Relaxed structures: NiAu4

Films of NiAu4 were cut with (100), (110) or (101) faces. Each has the bulk's composition, and bare surfaces. Indices refer to the conventional cell of the ordered crystal (I4/m). On the cubic axes of the simpler crystal in which Ni and Au aren't told apart, (100) is of the type {310}, (110) is of the type {210} and (101) is of the type {531}. The in-plane lattice was held at the bulk's, and all atoms relaxed.

NiAu4 (I4/m), relaxed in PBEsol (GPAW):
{"group": "I4/m", "cell": {"a": 6.358, "c": 3.952}, "sites": [["Au", "8h", 0.1018, 0.7056, 0.5], ["Ni", "2a", 0, 0, 0]]}

The (100) surface of NiAu4 (I4/m), 9.5 Å film, relaxed in r2SCAN (VASP):
15
Lattice="3.924 0 0 0 6.4231 0 0 0 21.909" pbc="T T F"
Au 1.962 6.081 6.549
Au 0 1.564 7.082
Ni 1.962 3.062 7.974
Au 0 4.759 7.95
Au 1.962 0.62 9.129
Au 0 2.519 9.736
Au 1.962 4.567 10.186
Ni 0 0 10.954
Au 1.962 1.856 11.723
Au 0 3.904 12.173
Au 1.962 5.803 12.78
Ni 1.962 3.361 13.935
Au 0 1.664 13.959
Au 0 4.859 14.827
Au 1.962 0.342 15.36

The (100) surface of NiAu4 (I4/m), 9.5 Å film, relaxed in PBEsol (GPAW):
15
Lattice="3.9524 0 0 0 6.3579 0 0 0 21.909" pbc="T T F"
Au 1.976 5.933 6.567
Au 0 1.489 7.126
Ni 1.976 3.084 7.966
Au 0 4.833 8.124
Au 1.976 0.62 9.113
Au 0 2.502 9.722
Au 1.976 4.512 10.236
Ni 0 0 10.954
Au 1.976 1.846 11.673
Au 0 3.856 12.187
Au 1.976 5.738 12.796
Au 0 1.525 13.785
Ni 1.976 3.274 13.943
Au 0 4.868 14.783
Au 1.976 0.425 15.342

The (110) surface of NiAu4 (I4/m), 8.9 Å film, relaxed in PBEsol (GPAW):
10
Lattice="3.9524 0 0 -1.9762 4.4957 0 0 0 21.0099" pbc="T T F"
Au 1.976 3.912 6.679
Au 0 2.03 7.278
Ni 1.976 0.117 8.286
Au 1.976 2.693 9.153
Au 0 0.86 9.993
Au 0 3.635 11.017
Au 1.976 1.803 11.857
Ni 1.976 4.379 12.724
Au 0 2.465 13.732
Au 1.976 0.584 14.331

The (101) surface of NiAu4 (I4/m), 10.0 Å film, relaxed in r2SCAN (VASP):
15
Lattice="4.9473 0.0142 0 -0.7918 4.8835 0 0 0 22.3457" pbc="T T F"
Au 2.399 4.059 6.586
Au 0.7 0.235 7.11
Ni 3.232 1.417 7.954
Au 0.777 2.636 8.366
Au 3.26 3.829 9.184
Au 1.69 0.297 9.837
Au 4.179 1.534 10.489
Ni 1.732 2.742 11.173
Au 4.232 3.965 11.857
Au 2.565 0.305 12.509
Au 0.204 1.656 13.161
Au 2.686 2.849 13.98
Ni 0.231 4.067 14.392
Au 3.555 0.366 15.236
Au 1.065 1.426 15.76

The (101) surface of NiAu4 (I4/m), 10.0 Å film, relaxed in PBEsol (GPAW):
15
Lattice="4.9109 0.0024 0 -0.7976 4.8457 0 0 0 22.3457" pbc="T T F"
Au 2.458 3.909 6.58
Au 0.781 0.195 7.101
Ni 3.241 1.365 7.919
Au 0.793 2.585 8.376
Au 3.262 3.793 9.182
Au 1.693 0.268 9.834
Au 4.154 1.506 10.486
Ni 1.713 2.716 11.173
Au 4.182 3.929 11.86
Au 2.53 0.318 12.512
Au 0.163 1.639 13.164
Au 2.632 2.847 13.97
Ni 0.184 4.067 14.427
Au 3.442 0.391 15.245
Au 0.967 1.523 15.765
